Relaxed structures: R-3 YI3(0001) on I41/a CaZnF4(112)

2 cells of YI3(0001) on 2 of CaZnF4(112), with [1-210] along [1-10]; the film is strained by +1.5% and −1.3% in the plane and +0.2% along its normal. The learned potential PET-MAD placed the film on the substrate, for up to three pairs of terminations. DFT then relaxed up to 6 Å on each side of the interface, with the rest of the substrate held and the rest of the film rigid, and the same atoms of each slab alone.

The interface (24 Ca, 96 F, 36 I, 12 Y and 24 Zn atoms), relaxed in r2SCAN+rVV10:
192
Lattice="0 7.4097 0 -13.1973 0 0 0 0 51.2" pbc="T T F"
F -8.842 2.463 6.805
F -2.244 2.463 6.805
F -8.806 5.483 7.258
F -2.207 5.483 7.258
F -12.595 4.019 7.564
F -5.997 4.019 7.564
F -12.656 7.206 7.576
F -6.058 7.206 7.576
Ca -10.186 3.796 7.921
Ca -3.587 3.796 7.921
Ca -7.103 1.92 7.982
Ca -0.504 1.92 7.982
Zn -7.075 5.577 7.993
Zn -0.477 5.577 7.993
F -11.32 1.848 8.279
F -4.721 1.848 8.279
Zn -10.657 0.089 8.468
Zn -4.059 0.089 8.468
F -8.764 0.435 8.823
F -2.166 0.435 8.823
F -10.899 5.695 8.973
F -4.3 5.695 8.973
F -8.281 3.531 9.225
F -1.682 3.531 9.225
F -6.97 5.888 9.932
F -0.371 5.888 9.932
F -6.72 1.526 10.239
F -0.121 1.526 10.239
F -10.787 3.479 10.415
F -4.189 3.479 10.415
F -10.711 0.287 10.678
F -4.112 0.287 10.678
Ca -8.297 0.019 11.063
Ca -1.698 0.019 11.063
Zn -11.686 1.948 11.123
Zn -5.087 1.948 11.123
Zn -8.403 3.728 11.124
Zn -1.804 3.728 11.124
Ca -11.634 5.532 11.133
Ca -5.036 5.532 11.133
F -9.288 5.397 11.493
F -2.69 5.397 11.493
F -8.918 2.055 11.931
F -2.32 2.055 11.931
F -13.183 3.922 11.865
F -6.584 3.922 11.865
F -12.927 7.131 12.275
F -6.329 7.131 12.275
F -11.531 2.131 13.026
F -4.933 2.131 13.026
F -11.28 5.279 13.396
F -4.681 5.279 13.396
F -8.87 7.186 13.392
F -2.271 7.186 13.392
F -8.557 3.929 13.853
F -1.958 3.929 13.853
Zn -12.839 0 14.183
Zn -6.24 0 14.183
Ca -9.54 1.852 14.183
Ca -2.941 1.852 14.183
Ca -12.839 3.705 14.183
Ca -6.24 3.705 14.183
Zn -9.54 5.557 14.183
Zn -2.941 5.557 14.183
F -7.223 1.629 14.513
F -0.624 1.629 14.513
F -11.098 0.278 14.97
F -4.5 0.278 14.97
F -6.91 5.781 14.974
F -0.311 5.781 14.974
F -10.847 3.426 15.341
F -4.248 3.426 15.341
F -9.451 5.835 16.091
F -2.853 5.835 16.091
F -9.2 1.574 16.462
F -2.601 1.574 16.462
F -6.79 3.481 16.458
F -0.191 3.481 16.458
F -13.076 0.224 16.919
F -6.477 0.224 16.919
Ca -10.759 0 17.249
Ca -4.16 0 17.249
Zn -7.46 1.852 17.249
Zn -0.861 1.852 17.249
Zn -10.759 3.705 17.249
Zn -4.16 3.705 17.249
Ca -7.46 5.557 17.249
Ca -0.861 5.557 17.249
F -11.741 5.333 17.579
F -5.143 5.333 17.579
F -11.429 2.076 18.04
F -4.83 2.076 18.04
F -9.018 3.983 18.036
F -2.42 3.983 18.036
F -8.767 7.131 18.406
F -2.168 7.131 18.406
F -7.371 2.131 19.157
F -0.773 2.131 19.157
F -7.117 5.217 19.528
F -0.534 5.395 19.501
F -11.369 7.166 19.532
F -4.662 7.188 19.524
F -10.954 3.91 19.981
F -4.401 3.964 19.98
Zn -2.083 0.069 20.283
Ca -12.002 1.857 20.285
Ca -5.351 1.856 20.319
Ca -2.07 3.809 20.285
Zn -5.396 5.595 20.32
Zn -8.621 7.324 20.332
Ca -8.658 3.629 20.373
Zn -11.996 5.502 20.355
F -3.019 1.72 20.617
F -9.654 1.518 20.732
F -6.839 0.14 21.041
F -9.288 5.698 21.143
F -0.439 0.423 21.213
F -2.753 5.901 21.156
F -0.014 3.687 21.365
F -6.698 3.285 21.546
F -5.316 5.572 22.245
F -11.81 6.059 22.189
F -4.837 1.295 22.492
F -11.78 1.823 22.525
F -2.49 3.613 22.499
F -9.308 3.322 22.72
F -8.729 0.15 22.978
Zn -9.98 1.592 23.211
Zn -3.235 2.045 23.325
Zn -13.187 3.812 23.32
Ca -13.176 0.183 23.427
F -2.392 0.325 23.4
Zn -6.4 3.694 23.448
Ca -9.887 5.528 23.386
Ca -3.287 5.602 23.42
Ca -6.468 7.358 23.388
F -0.926 5.504 23.722
F -7.55 5.234 23.792
F -0.864 2.264 24.033
F -4.494 3.547 24.032
F -11.504 4.147 24.122
F -6.986 2.026 24.157
F -10.943 0.136 24.263
F -4.805 6.626 24.61
I -3.95 1.359 26.809
I -8.663 1.334 26.885
I -6.333 4.915 26.944
I -2.006 5.023 26.861
I -12.89 1.249 26.952
I -10.597 5.019 26.977
Y -1.906 0.071 28.643
Y -4.136 3.753 28.634
Y -10.715 0.062 28.715
Y -8.467 3.743 28.711
I -6.273 2.531 30.4
I -2 2.519 30.401
I -8.572 6.217 30.45
I -4.032 6.217 30.387
I -12.933 6.275 30.392
I -10.618 2.51 30.466
I -12.994 1.369 33.847
I -6.396 5.074 33.847
I -4.11 1.268 33.86
I -8.42 1.35 33.852
I -10.709 4.973 33.86
I -1.821 5.055 33.852
Y -6.292 0.104 35.621
Y -1.924 0.101 35.602
Y -12.89 3.809 35.621
Y -8.523 3.806 35.602
I -1.82 2.541 37.373
I -10.701 2.636 37.362
I -6.389 2.559 37.368
I -8.419 6.246 37.373
I -12.988 6.264 37.368
I -4.103 6.341 37.362
I -8.506 1.313 40.83
I -12.815 1.389 40.809
I -4.204 1.396 40.808
I -1.908 5.018 40.83
I -10.803 5.1 40.808
I -6.216 5.093 40.809
Y -10.694 0.137 42.568
Y -6.331 0.136 42.569
Y -12.93 3.841 42.569
Y -4.095 3.841 42.568
I -10.799 2.586 44.329
I -6.21 2.587 44.333
I -1.909 2.664 44.307
I -12.808 6.292 44.333
I -4.2 6.291 44.329
I -8.508 6.369 44.307

The strained slab of R-3 YI3(0001) alone (36 I and 12 Y atoms), relaxed in r2SCAN+rVV10:
48
Lattice="0 7.4097 0 -13.1973 0 0 0 0 30.72" pbc="T T F"
I -8.608 1.318 6.639
I -4.019 1.316 6.638
I -10.617 5.021 6.638
I -2.009 5.023 6.639
I -12.914 1.239 6.662
I -6.316 4.944 6.662
Y -10.733 0.063 8.396
Y -1.898 0.06 8.402
Y -8.496 3.765 8.402
Y -4.135 3.767 8.396
I -6.312 2.593 10.14
I -12.911 6.298 10.14
I -10.619 2.509 10.161
I -2.008 2.514 10.158
I -8.607 6.219 10.158
I -4.021 6.214 10.161
I -8.426 1.349 13.601
I -4.117 1.267 13.609
I -13.001 1.368 13.597
I -10.715 4.971 13.609
I -6.402 5.073 13.597
I -1.828 5.054 13.601
Y -6.298 0.103 15.37
Y -1.931 0.099 15.351
Y -12.897 3.808 15.37
Y -8.529 3.804 15.351
I -1.826 2.539 17.122
I -10.707 2.635 17.111
I -6.395 2.558 17.117
I -8.425 6.244 17.122
I -12.994 6.263 17.117
I -4.109 6.34 17.111
I -8.513 1.311 20.579
I -12.821 1.387 20.558
I -4.211 1.394 20.556
I -1.914 5.016 20.579
I -10.809 5.099 20.556
I -6.223 5.092 20.558
Y -10.7 0.135 22.317
Y -6.337 0.134 22.318
Y -12.936 3.839 22.318
Y -4.101 3.84 22.317
I -10.806 2.585 24.078
I -6.216 2.585 24.082
I -1.915 2.662 24.056
I -12.815 6.29 24.082
I -4.207 6.29 24.078
I -8.514 6.367 24.056
